Relaxed point defects in InTa3O9 (P21/m)

Each is one defect in a periodic cell, named by the atoms that it adds and removes. Nearby atoms may have rearranged, and its site needn't be the most stable one. Unless it was free, the lattice is the bulk crystal's, which may come from another functional.

Ge in place of one In atom (GeIn7O72Ta24, charge +1), loosely relaxed in r2SCAN:
104
Lattice="-0.3054 7.3931 8.2737 0.3054 7.3931 -8.2737 -10.2526 7.3931 -0.0216" pbc="T T T"
O -8.306 14.379 -7.297
O -0.562 7.891 -6.673
O -5.608 10.581 -6.509
Ta -2.143 7.374 -5.816
Ta -7.315 11.149 -5.801
Ta -2.162 11.129 -5.82
O -2.865 9.25 -5.681
Ta -7.469 14.718 -5.696
O -6.61 12.965 -5.404
In -4.775 9.236 -4.657
O -3.561 7.049 -4.356
O -8.753 11.414 -4.414
O -3.567 11.452 -4.359
O -8.765 14.232 -4.31
Ge -9.94 16.675 -4.209
O -0.939 7.935 -3.974
O -0.956 10.604 -3.949
O -6.221 10.735 -3.924
O -6.407 15.268 -3.931
In -5.104 12.872 -3.699
In 0.001 5.437 -3.641
O -8.429 9.235 -2.944
O -3.297 9.248 -2.927
O -8.684 16.629 -2.866
O -1.921 5.579 -2.66
O -1.924 12.916 -2.661
O -6.999 12.936 -2.62
Ta -2.631 7.445 -2.483
Ta -7.703 11.019 -2.545
Ta -2.63 11.048 -2.483
Ta -7.725 14.781 -2.5
O -9.397 11.618 -1.863
O -4.307 14.243 -1.808
O -9.413 14.269 -1.77
O -9.4 18.979 -1.761
O -4.264 6.931 -1.731
O -4.27 11.558 -1.731
O -1.651 3.26 -1.048
O -6.782 7.837 -1.013
O -1.625 7.859 -1.001
O -6.781 10.631 -1.003
O -1.627 10.625 -1.002
O -6.769 15.244 -1
O -6.769 18.009 -0.993
O -9.655 9.236 -0.341
O -9.657 16.628 -0.185
O -4.539 16.633 -0.231
O -4.587 9.239 -0.146
Ta -10.245 11.068 -0.065
Ta -5.107 3.696 -0.019
Ta -10.246 14.779 -0.019
Ta -5.102 14.78 -0.019
Ta -10.242 18.471 -0.015
Ta -5.194 7.409 0.076
Ta -5.183 11.072 0.066
O -0.539 12.931 0.149
O -5.7 5.541 0.183
O -0.539 5.538 0.156
O -5.698 12.937 0.189
O -3.466 4.157 0.975
O -3.508 6.953 1.001
O -8.611 11.48 0.981
O -3.504 11.535 1
O -8.583 14.314 0.959
O -3.468 14.338 0.99
O -8.586 18.943 0.972
O -0.866 3.194 1.632
O -6.07 7.926 1.798
O -0.826 7.901 1.781
O -6.058 10.546 1.8
O -0.829 10.58 1.788
O -5.918 15.287 1.766
Ta -2.519 7.336 2.501
Ta -2.521 11.164 2.505
Ta -7.628 14.727 2.463
O -3.194 9.248 2.624
Ta -7.75 11.153 2.57
O -8.267 16.628 2.583
O -8.826 9.23 2.81
O -1.757 5.537 2.891
O -6.928 12.9 2.875
O -1.752 12.959 2.896
In -5.142 9.231 3.616
In -10.229 16.64 3.589
O -4.006 7.008 3.876
O -4.002 11.494 3.88
O -9.06 14.439 3.854
O -9.09 11.578 3.966
O -6.71 10.585 4.342
O -6.526 15.121 4.348
O -1.473 7.778 4.352
O -1.473 10.718 4.358
In -0.308 5.631 4.62
In -5.402 13.019 4.582
O -3.682 9.246 5.357
O -7.307 12.923 5.645
Ta -2.932 7.451 5.728
Ta -2.938 11.039 5.733
Ta -8.015 14.849 5.719
Ta -8.018 11.084 5.778
O -9.706 14.236 6.398
O -4.617 11.636 6.464
O -1.951 7.832 7.219
Ta -10.546 14.785 8.195

Ge in place of one In atom (GeIn7O72Ta24, charge -1), loosely relaxed in r2SCAN:
104
Lattice="-0.3054 7.3931 8.2737 0.3054 7.3931 -8.2737 -10.2526 7.3931 -0.0216" pbc="T T T"
O -8.301 14.346 -7.297
O -0.59 7.865 -6.612
O -5.639 10.564 -6.512
Ta -2.199 7.339 -5.757
Ta -2.203 11.145 -5.761
Ta -7.33 11.158 -5.783
Ta -7.366 14.746 -5.758
O -2.884 9.242 -5.648
O -6.56 12.929 -5.407
In -4.817 9.239 -4.647
O -3.679 6.996 -4.373
O -8.773 11.47 -4.401
O -3.676 11.485 -4.372
O -8.732 14.336 -4.371
Ge -10.058 16.661 -4.439
O -1.2 7.763 -3.895
O -6.294 10.683 -3.924
O -1.193 10.715 -3.894
O -6.251 15.146 -3.903
In -5.129 12.954 -3.679
In 0.006 5.531 -3.628
O -8.484 9.24 -2.918
O -3.368 9.241 -2.899
O -8.39 16.633 -2.851
O -1.94 5.539 -2.628
O -7.031 12.917 -2.624
O -1.938 12.94 -2.63
Ta -2.636 7.44 -2.506
Ta -7.715 11.028 -2.532
Ta -2.638 11.043 -2.503
Ta -7.709 14.837 -2.53
O -4.317 6.87 -1.784
O -9.419 11.612 -1.832
O -4.316 11.609 -1.782
O -9.419 14.283 -1.817
O -4.291 14.275 -1.793
O -9.419 18.981 -1.815
O -1.64 3.238 -1.028
O -6.782 7.848 -0.995
O -1.65 7.84 -1
O -6.781 10.628 -0.996
O -1.65 10.638 -1.001
O -6.771 15.209 -0.984
O -6.773 18.053 -0.981
O -9.659 9.24 -0.26
O -4.552 9.238 -0.208
O -9.668 16.632 -0.242
O -4.535 16.632 -0.214
Ta -5.113 3.692 -0.008
Ta -5.139 7.393 0.016
Ta -10.248 11.082 -0.037
Ta -5.14 11.083 0.017
Ta -10.244 14.788 -0.037
Ta -5.112 14.783 -0.007
Ta -10.244 18.479 -0.034
O -0.55 12.929 0.148
O -5.689 5.542 0.177
O -0.551 5.549 0.151
O -5.69 12.934 0.178
O -3.493 4.164 1.008
O -3.45 6.944 0.964
O -8.606 11.525 0.977
O -3.452 11.535 0.965
O -8.597 14.334 0.963
O -3.495 14.317 1.013
O -8.598 18.931 0.966
O -0.892 3.22 1.671
O -5.914 7.872 1.783
O -0.811 7.907 1.765
O -5.914 10.605 1.784
O -0.813 10.573 1.766
O -5.946 15.308 1.76
Ta -2.506 7.332 2.493
Ta -7.669 11.126 2.515
Ta -2.508 11.151 2.496
Ta -7.637 14.717 2.489
O -8.117 9.24 2.586
O -3.175 9.24 2.601
O -8.308 16.633 2.591
O -1.745 5.544 2.895
O -6.869 12.943 2.869
O -1.745 12.936 2.895
In -5.13 9.24 3.594
In -10.229 16.636 3.613
O -3.94 7 3.876
O -9.048 11.524 3.901
O -3.942 11.481 3.878
O -9.077 14.401 3.871
O -6.601 15.189 4.35
O -1.456 7.785 4.355
O -6.559 10.726 4.371
O -1.458 10.695 4.356
In -0.298 5.562 4.645
In -5.435 12.924 4.597
O -3.676 9.24 5.341
O -7.339 12.954 5.648
Ta -2.912 7.455 5.733
Ta -8.013 11.037 5.747
Ta -2.912 11.026 5.736
Ta -8.021 14.847 5.74
O -9.724 14.259 6.438
O -4.598 11.594 6.482
O -1.945 7.847 7.243
Ta -10.552 14.792 8.234

Ge in place of one In atom (GeIn7O72Ta24, atomic moments summing to 0.8 μB), loosely relaxed in r2SCAN:
104
Lattice="-0.3054 7.3931 8.2737 0.3054 7.3931 -8.2737 -10.2526 7.3931 -0.0216" pbc="T T T"
O -8.299 14.335 -7.316
O -0.568 7.87 -6.616
O -5.628 10.571 -6.514
Ta -2.185 7.347 -5.797
Ta -2.185 11.133 -5.797
Ta -7.323 11.164 -5.792
Ta -7.413 14.76 -5.759
O -2.86 9.24 -5.646
O -6.57 12.943 -5.391
In -4.8 9.243 -4.647
O -3.612 7.021 -4.357
O -8.765 11.449 -4.405
O -3.614 11.459 -4.359
O -8.763 14.323 -4.372
Ge 0.127 9.239 -4.141
O -1.081 7.842 -3.857
O -1.08 10.639 -3.858
O -6.26 10.717 -3.912
O -6.324 15.206 -3.902
In -5.125 12.923 -3.698
In 0.004 5.489 -3.619
O -8.464 9.24 -2.924
O -3.346 9.241 -2.895
O -8.676 16.632 -2.935
O -1.944 5.559 -2.638
O -7.051 12.94 -2.628
O -1.941 12.922 -2.64
Ta -2.656 7.433 -2.471
Ta -7.715 11.019 -2.533
Ta -2.654 11.049 -2.472
Ta -7.728 14.803 -2.538
O -9.417 11.618 -1.851
O -4.311 6.885 -1.755
O -4.31 11.596 -1.756
O -9.427 14.276 -1.8
O -4.308 14.264 -1.802
O -9.425 18.99 -1.801
O -1.646 3.249 -1.035
O -6.782 7.838 -0.994
O -1.653 7.845 -0.985
O -6.782 10.64 -0.996
O -1.653 10.633 -0.987
O -6.787 15.244 -1.019
O -6.788 18.019 -1.02
O -9.666 9.239 -0.284
O -4.575 9.239 -0.183
O -9.675 16.632 -0.228
O -4.551 16.632 -0.231
Ta -10.246 11.08 -0.043
Ta -10.245 14.784 -0.024
Ta -5.131 14.789 -0.023
Ta -10.245 18.48 -0.025
Ta -5.161 7.399 0.056
Ta -5.161 11.08 0.054
O -5.7 5.536 0.176
O -0.557 5.549 0.153
O -5.701 12.943 0.176
O -0.557 12.929 0.153
O -3.49 4.138 0.993
O -3.471 6.937 0.983
O -8.606 11.537 0.958
O -3.472 11.543 0.983
O -8.591 14.333 0.964
O -3.489 14.34 0.994
O -8.592 18.933 0.965
O -0.874 3.214 1.658
O -5.946 7.882 1.801
O -0.814 7.9 1.78
O -5.947 10.596 1.8
O -0.816 10.578 1.778
O -5.931 15.303 1.761
Ta -2.51 7.326 2.5
Ta -7.719 11.113 2.514
Ta -2.511 11.155 2.5
Ta -7.626 14.71 2.48
O -8.206 9.239 2.572
O -3.172 9.24 2.61
O -8.275 16.633 2.6
O -1.75 5.529 2.905
O -6.875 12.93 2.881
O -1.75 12.951 2.906
In -5.139 9.242 3.593
In -10.228 16.635 3.592
O -3.966 6.999 3.877
O -9.069 11.549 3.901
O -3.968 11.48 3.876
O -9.066 14.426 3.868
O -1.463 7.774 4.36
O -6.628 10.669 4.372
O -1.465 10.708 4.36
O -6.563 15.158 4.361
In -5.429 12.956 4.573
In -0.298 5.603 4.652
O -3.678 9.239 5.346
O -7.355 12.933 5.644
Ta -2.925 7.451 5.738
Ta -2.927 11.028 5.739
Ta -8.033 11.069 5.736
Ta -8.018 14.854 5.741
O -9.721 14.254 6.421
O -4.613 11.609 6.472
O -1.951 7.835 7.239
Ta -5.438 11.084 8.25
Ta -10.551 14.79 8.23

Ge in place of one In atom (GeIn7O72Ta24, charge +1), relaxed in HSE06:
104
Lattice="-0.3054 7.3931 8.2737 0.3054 7.3931 -8.2737 -10.2526 7.3931 -0.0216" pbc="T T T"
O -8.322 14.405 -7.28
O -0.588 7.879 -6.692
O -5.628 10.585 -6.518
Ta -2.145 7.376 -5.808
Ta -7.317 11.142 -5.802
Ta -2.159 11.122 -5.813
O -2.874 9.248 -5.658
Ta -7.472 14.722 -5.692
O -6.628 12.966 -5.411
In -4.776 9.235 -4.645
O -8.748 11.414 -4.405
O -3.563 7.047 -4.345
O -3.567 11.449 -4.347
O -8.759 14.227 -4.3
Ge -9.939 16.661 -4.192
O -0.933 7.927 -3.985
O -0.944 10.595 -3.966
O -6.224 10.734 -3.934
O -6.41 15.274 -3.943
In -0.003 5.435 -3.651
In -5.105 12.869 -3.721
O -8.408 9.236 -2.939
O -3.278 9.245 -2.924
O -8.676 16.629 -2.866
O -1.914 5.579 -2.672
O -1.914 12.913 -2.676
Ta -7.699 11.025 -2.551
O -6.985 12.94 -2.641
Ta -2.635 7.438 -2.482
Ta -2.631 11.05 -2.485
Ta -7.719 14.782 -2.502
O -9.383 11.62 -1.865
O -4.285 14.25 -1.79
O -9.386 14.282 -1.753
O -4.251 6.94 -1.716
O -4.25 11.543 -1.715
O -9.376 18.971 -1.745
O -1.638 3.276 -1.069
O -6.773 7.818 -1.026
O -1.613 7.843 -1.015
O -1.613 10.642 -1.017
O -6.77 10.651 -1.019
O -6.753 15.228 -1.016
O -6.753 18.024 -1.013
O -9.676 9.237 -0.343
O -9.677 16.63 -0.172
O -4.558 16.632 -0.218
O -4.615 9.237 -0.135
Ta -10.243 11.068 -0.073
Ta -5.107 3.693 -0.017
Ta -10.247 14.781 -0.02
Ta -5.1 14.78 -0.018
Ta -10.242 18.472 -0.017
O -0.516 5.538 0.147
Ta -5.201 7.406 0.085
Ta -5.189 11.071 0.075
O -0.516 12.935 0.142
O -5.682 5.54 0.182
O -5.678 12.936 0.185
O -3.482 4.139 1
O -3.523 6.969 1.02
O -8.626 11.461 0.996
O -3.517 11.517 1.018
O -8.594 14.332 0.977
O -3.482 14.353 1.013
O -8.596 18.931 0.987
O -0.893 3.208 1.602
O -6.082 7.92 1.795
O -0.844 7.894 1.774
O -6.072 10.553 1.794
O -0.845 10.589 1.781
O -5.937 15.283 1.755
Ta -2.521 7.338 2.506
Ta -2.522 11.159 2.51
Ta -7.63 14.736 2.465
O -3.205 9.247 2.642
Ta -7.756 11.155 2.575
O -8.28 16.63 2.6
O -8.847 9.232 2.824
O -1.776 5.536 2.887
O -6.94 12.903 2.864
O -1.772 12.958 2.89
In -5.144 9.231 3.622
In -10.231 16.641 3.596
O -4.002 6.997 3.889
O -3.997 11.503 3.892
O -9.054 14.441 3.865
O -9.074 11.602 3.973
O -1.474 7.78 4.342
O -6.712 10.581 4.328
O -1.474 10.717 4.348
O -6.528 15.122 4.339
In -0.309 5.635 4.609
In -5.405 13.02 4.559
O -3.666 9.245 5.358
O -7.292 12.922 5.626
Ta -2.935 7.446 5.724
Ta -2.94 11.042 5.728
Ta -8.011 14.843 5.717
Ta -8.016 11.086 5.77
O -9.693 14.241 6.398
O -4.597 11.626 6.483
O -1.939 7.815 7.2
Ta -10.547 14.788 8.19

Ge in place of one In atom (GeIn7O72Ta24, atomic moments summing to 0.8 μB), loosely relaxed in HSE06:
104
Lattice="-0.3054 7.3931 8.2737 0.3054 7.3931 -8.2737 -10.2526 7.3931 -0.0216" pbc="T T T"
O -8.311 14.356 -7.299
O -0.595 7.856 -6.631
O -5.648 10.576 -6.524
Ta -2.192 7.349 -5.794
Ta -2.192 11.132 -5.794
Ta -7.324 11.16 -5.785
Ta -7.412 14.766 -5.751
O -2.875 9.24 -5.625
O -6.583 12.943 -5.397
In -4.802 9.241 -4.632
O -8.76 11.45 -4.394
O -8.758 14.316 -4.363
O -3.616 7.015 -4.349
O -3.617 11.461 -4.349
Ge 0.132 9.241 -4.129
O -1.088 7.844 -3.869
O -1.09 10.636 -3.87
O -6.262 10.713 -3.922
O -6.323 15.213 -3.911
In -5.128 12.921 -3.715
In 0.007 5.483 -3.632
O -8.445 9.239 -2.917
O -3.329 9.239 -2.893
O -8.649 16.633 -2.926
O -1.929 5.557 -2.659
O -1.929 12.922 -2.659
O -7.034 12.939 -2.642
Ta -2.656 7.426 -2.476
Ta -7.713 11.024 -2.538
Ta -2.655 11.052 -2.477
Ta -7.722 14.798 -2.545
O -9.401 11.611 -1.842
O -9.407 14.286 -1.794
O -4.289 14.272 -1.791
O -9.406 18.979 -1.792
O -4.295 6.892 -1.744
O -4.293 11.586 -1.745
O -1.634 3.268 -1.054
O -6.772 7.819 -1.009
O -1.641 7.826 -1.003
O -6.771 10.659 -1.01
O -1.64 10.652 -1.004
O -6.776 15.228 -1.032
O -6.775 18.036 -1.033
O -9.687 9.24 -0.278
O -4.595 9.24 -0.178
O -9.695 16.633 -0.222
O -4.572 16.633 -0.224
Ta -10.248 11.081 -0.045
Ta -10.246 14.782 -0.026
Ta -5.132 14.788 -0.023
Ta -10.246 18.482 -0.026
O -0.534 5.548 0.144
Ta -5.161 7.399 0.057
Ta -5.161 11.081 0.056
O -0.534 12.931 0.144
O -5.681 5.536 0.172
O -5.68 12.944 0.171
O -3.505 4.124 1.012
O -3.478 6.956 0.997
O -8.617 11.519 0.976
O -3.479 11.525 0.998
O -8.602 14.351 0.981
O -3.504 14.356 1.012
O -8.603 18.916 0.982
O -0.901 3.23 1.642
O -5.953 15.297 1.75
O -5.959 7.871 1.792
O -0.83 7.893 1.769
O -5.959 10.61 1.792
O -0.831 10.586 1.769
Ta -2.511 7.332 2.506
Ta -7.718 11.109 2.524
Ta -2.511 11.149 2.506
Ta -7.63 14.714 2.489
O -8.206 9.241 2.587
O -3.187 9.24 2.628
O -8.289 16.634 2.621
O -1.771 5.529 2.903
O -6.889 12.931 2.877
O -1.77 12.951 2.903
In -5.142 9.241 3.601
In -10.226 16.634 3.607
O -3.964 6.994 3.887
O -3.965 11.484 3.887
O -9.064 11.558 3.911
O -9.065 14.421 3.879
O -1.466 7.777 4.348
O -1.467 10.703 4.347
O -6.63 10.66 4.362
O -6.565 15.159 4.353
In -0.299 5.605 4.64
In -5.434 12.952 4.558
O -3.661 9.24 5.347
O -7.339 12.933 5.632
Ta -2.924 7.448 5.732
Ta -2.924 11.031 5.733
Ta -8.028 11.075 5.728
Ta -8.018 14.848 5.735
O -9.706 14.261 6.431
O -4.595 11.599 6.484
O -1.939 7.817 7.22
Ta -10.552 14.791 8.229
Ta -5.438 11.084 8.251

Ge in place of one In atom (GeIn7O72Ta24, charge -1), loosely relaxed in HSE06:
104
Lattice="-0.3054 7.3931 8.2737 0.3054 7.3931 -8.2737 -10.2526 7.3931 -0.0216" pbc="T T T"
O -8.316 14.363 -7.278
O -0.614 7.852 -6.624
O -5.659 10.57 -6.522
Ta -2.205 7.34 -5.755
Ta -2.21 11.145 -5.757
Ta -7.333 11.152 -5.779
Ta -7.367 14.751 -5.755
O -2.895 9.242 -5.632
O -6.576 12.926 -5.41
In -4.817 9.238 -4.635
O -3.68 6.991 -4.361
O -8.77 11.473 -4.388
O -3.676 11.491 -4.36
O -8.728 14.339 -4.361
Ge -10.076 16.657 -4.43
O -1.206 7.769 -3.908
O -6.297 10.678 -3.935
O -1.2 10.71 -3.906
O -6.252 15.146 -3.912
In -5.131 12.957 -3.698
In 0.009 5.528 -3.635
O -8.464 9.239 -2.912
O -3.351 9.241 -2.895
O -8.362 16.633 -2.843
O -1.927 5.538 -2.647
O -7.017 12.915 -2.643
O -1.927 12.94 -2.647
Ta -2.638 7.434 -2.511
Ta -7.71 11.031 -2.536
Ta -2.64 11.048 -2.507
Ta -7.704 14.832 -2.531
O -4.299 6.877 -1.772
O -9.4 11.605 -1.823
O -4.298 11.601 -1.768
O -9.401 14.29 -1.809
O -4.272 14.285 -1.78
O -9.4 18.974 -1.807
O -1.626 3.255 -1.046
O -6.77 7.83 -1.008
O -1.639 7.821 -1.02
O -6.77 10.646 -1.008
O -1.638 10.656 -1.02
O -6.76 15.188 -0.997
O -6.762 18.073 -0.995
O -9.682 9.24 -0.248
O -4.576 9.239 -0.2
O -9.692 16.633 -0.239
O -4.558 16.632 -0.206
Ta -5.115 3.692 -0.007
Ta -5.137 7.392 0.018
Ta -10.249 11.084 -0.038
Ta -5.138 11.084 0.019
Ta -10.244 14.789 -0.039
Ta -5.113 14.783 -0.006
Ta -10.245 18.48 -0.036
O -0.53 5.55 0.142
O -0.529 12.929 0.141
O -5.669 5.542 0.173
O -5.67 12.934 0.175
O -3.51 4.15 1.027
O -3.459 6.961 0.98
O -8.622 11.509 0.997
O -3.461 11.519 0.981
O -3.513 14.331 1.032
O -8.61 14.352 0.979
O -8.611 18.914 0.982
O -0.917 3.235 1.657
O -5.925 7.858 1.775
O -0.829 7.898 1.752
O -5.925 10.619 1.777
O -0.83 10.582 1.753
O -5.967 15.301 1.75
Ta -2.506 7.337 2.497
Ta -7.67 11.123 2.519
Ta -2.507 11.145 2.498
Ta -7.641 14.721 2.492
O -8.097 9.24 2.593
O -3.187 9.24 2.617
O -8.323 16.633 2.611
O -1.763 5.544 2.894
O -6.885 12.946 2.866
O -1.762 12.937 2.894
In -5.133 9.239 3.6
In -10.228 16.635 3.631
O -3.937 6.998 3.886
O -9.043 11.523 3.913
O -3.938 11.481 3.887
O -9.075 14.398 3.884
O -1.458 7.788 4.344
O -1.46 10.691 4.344
O -6.603 15.193 4.338
O -6.56 10.726 4.361
In -0.297 5.565 4.639
In -5.436 12.92 4.576
O -3.657 9.239 5.343
O -7.325 12.955 5.629
Ta -2.911 7.451 5.729
Ta -8.008 11.042 5.744
Ta -2.911 11.03 5.731
Ta -8.016 14.843 5.737
O -9.706 14.267 6.447
O -4.579 11.584 6.494
O -1.931 7.83 7.225
Ta -10.553 14.792 8.234

F in place of one O atom (FIn8O71Ta24, charge +1), loosely relaxed in r2SCAN:
104
Lattice="-0.3054 7.3931 8.2737 0.3054 7.3931 -8.2737 -10.2526 7.3931 -0.0216" pbc="T T T"
O -8.299 14.339 -7.286
O -0.524 7.904 -6.511
O -5.645 10.58 -6.502
Ta -2.226 7.331 -5.79
Ta -7.339 11.148 -5.771
Ta -2.228 11.154 -5.791
Ta -7.329 14.732 -5.774
O -2.873 9.242 -5.676
O -6.581 12.943 -5.358
In -10.004 16.638 -4.779
In -4.806 9.24 -4.646
O -3.653 7.03 -4.393
O -8.772 11.501 -4.379
O -3.655 11.456 -4.393
O -8.776 14.429 -4.352
O -1.155 7.785 -3.919
O -6.294 10.689 -3.907
O -1.157 10.702 -3.919
O -6.323 15.22 -3.9
In -0.015 5.553 -3.664
In -5.086 12.899 -3.665
O -8.532 9.239 -2.918
O -3.352 9.242 -2.909
F -8.516 16.631 -2.862
O -1.941 5.55 -2.64
O -7.011 12.912 -2.601
O -1.942 12.934 -2.639
Ta -2.585 7.462 -2.518
Ta -7.745 10.99 -2.533
Ta -2.587 11.022 -2.518
Ta -7.673 14.703 -2.525
O -4.291 6.888 -1.798
O -9.417 11.623 -1.803
O -4.294 11.595 -1.798
O -9.405 14.304 -1.801
O -4.308 14.271 -1.799
O -9.404 18.961 -1.801
O -1.648 3.251 -0.998
O -6.789 7.845 -1.006
O -1.64 7.847 -0.992
O -6.789 10.633 -1.005
O -1.64 10.634 -0.994
O -6.791 15.248 -1.006
O -6.792 18.016 -1.006
O -9.674 9.24 -0.231
O -4.57 9.24 -0.211
O -9.665 16.633 -0.211
O -4.563 16.633 -0.208
Ta -5.124 7.388 -0.024
Ta -10.245 11.091 -0.035
Ta -5.123 11.092 -0.025
Ta -10.245 14.791 -0.012
Ta -5.134 14.787 -0.019
Ta -10.245 18.474 -0.013
Ta -5.136 18.479 -0.019
O -5.71 5.544 0.173
O -0.556 5.548 0.183
O -5.71 12.936 0.174
O -0.557 12.932 0.183
O -3.482 4.154 0.961
O -3.479 6.944 0.974
O -8.605 11.532 0.989
O -3.48 11.539 0.974
O -8.594 14.329 0.98
O -3.48 14.33 0.962
O -8.595 18.936 0.981
O -0.831 3.185 1.762
O -5.952 7.908 1.771
O -0.826 7.906 1.778
O -5.952 10.572 1.77
O -0.828 10.576 1.778
O -5.95 15.291 1.773
Ta -2.529 7.334 2.501
Ta -7.632 11.141 2.499
Ta -2.53 11.151 2.501
Ta -7.645 14.724 2.503
O -8.342 9.239 2.626
O -3.188 9.242 2.614
O -8.324 16.631 2.622
O -1.774 5.544 2.881
O -6.886 12.927 2.918
O -1.774 12.94 2.881
In -5.116 9.24 3.64
In -10.28 16.637 3.588
O -3.976 7.007 3.887
O -9.085 11.438 3.921
O -3.978 11.477 3.888
O -9.074 14.365 3.897
O -1.473 7.776 4.361
O -6.632 10.647 4.373
O -1.474 10.709 4.361
O -6.598 15.18 4.368
In -0.322 5.533 4.61
In -5.39 12.983 4.612
O -3.663 9.242 5.369
Ta -7.978 11.167 5.748
O -7.316 12.958 5.672
Ta -8.052 14.881 5.741
Ta -2.911 7.452 5.757
Ta -2.913 11.032 5.756
O -4.615 11.604 6.475
O -9.723 14.249 6.472
O -1.953 7.837 7.277
Ta -10.55 14.78 8.24

F in place of one O atom (FIn8O71Ta24, charge -1), loosely relaxed in r2SCAN:
104
Lattice="-0.3054 7.3931 8.2737 0.3054 7.3931 -8.2737 -10.2526 7.3931 -0.0216" pbc="T T T"
O -8.304 14.337 -7.25
O -0.523 7.918 -6.454
O -5.627 10.62 -6.501
Ta -2.239 7.32 -5.772
Ta -2.215 11.125 -5.779
Ta -7.33 11.17 -5.761
Ta -7.309 14.728 -5.76
O -2.912 9.206 -5.692
O -6.548 12.962 -5.358
In -9.943 16.537 -4.699
In -4.81 9.28 -4.639
O -3.624 6.961 -4.378
O -3.697 11.407 -4.41
O -8.778 11.514 -4.372
O -8.795 14.431 -4.385
O -1.173 7.754 -3.895
O -1.208 10.592 -3.943
O -6.299 10.725 -3.895
O -6.322 15.213 -3.9
In -0.012 5.563 -3.647
In -5.105 12.928 -3.631
O -3.391 9.221 -2.891
O -8.483 9.291 -2.887
O -8.494 16.667 -2.93
O -1.921 5.543 -2.605
Ta -2.563 11.018 -2.574
O -2.217 12.939 -2.621
O -7.062 12.974 -2.625
Ta -2.612 7.457 -2.512
Ta -7.722 11.067 -2.506
Ta -7.741 14.869 -2.511
O -4.338 11.577 -1.853
O -4.299 6.851 -1.798
O -9.419 11.632 -1.772
O -9.436 14.29 -1.792
O -4.375 14.318 -1.803
O -9.298 18.929 -1.633
O -6.722 7.902 -1.051
O -1.626 3.248 -0.989
O -1.647 7.847 -0.992
O -6.774 10.672 -0.981
O -1.62 10.664 -1.031
O -6.814 15.245 -0.97
O -6.728 17.986 -1.008
O -4.534 9.248 -0.237
O -9.702 9.261 -0.152
O -4.561 16.628 -0.198
Ta -5.03 11.087 -0.111
O -9.705 16.627 -0.147
Ta -5.076 3.69 0.007
Ta -10.242 7.402 -0.002
Ta -5.137 7.378 -0.026
Ta -0.004 7.398 0.022
Ta -10.238 11.116 -0.004
Ta -0.005 11.104 0.041
Ta -5.129 14.766 -0.019
O -5.714 5.543 0.171
O -0.587 5.548 0.228
O -5.686 12.927 0.198
O -0.592 12.944 0.224
O -3.427 4.104 0.914
O -3.471 6.995 0.918
O -8.566 11.541 0.977
O -3.431 11.559 0.954
O -8.603 14.344 0.981
O -3.463 14.32 0.955
O -8.614 18.976 1.02
O -5.946 7.91 1.749
O -5.851 10.551 1.723
O -0.793 3.214 1.814
O -0.843 7.881 1.802
O -0.821 10.552 1.83
O -5.911 15.324 1.776
Ta -7.483 11.091 2.399
Ta -2.567 7.356 2.492
Ta -2.532 11.148 2.515
Ta -7.61 14.753 2.484
O -8.28 9.255 2.58
O -3.244 9.276 2.597
O -8.267 16.688 2.564
O -2.021 5.548 2.809
O -6.927 12.924 2.883
O -1.751 12.931 2.89
In -10.232 16.637 3.604
In -5.102 9.212 3.701
F -9.002 11.324 3.809
O -4.044 7.07 3.883
O -3.948 11.502 3.905
O -8.991 14.628 3.868
O -1.566 7.858 4.348
O -6.573 10.713 4.328
O -1.473 10.694 4.379
O -6.506 15.174 4.358
In -0.333 5.641 4.588
In -5.437 12.953 4.623
O -3.706 9.27 5.411
O -7.395 12.937 5.601
Ta -8.023 14.889 5.718
Ta -2.931 7.459 5.751
Ta -7.994 11.031 5.806
Ta -2.898 11.039 5.767
O -4.602 11.613 6.489
O -9.612 14.349 6.618
O -1.936 7.821 7.26
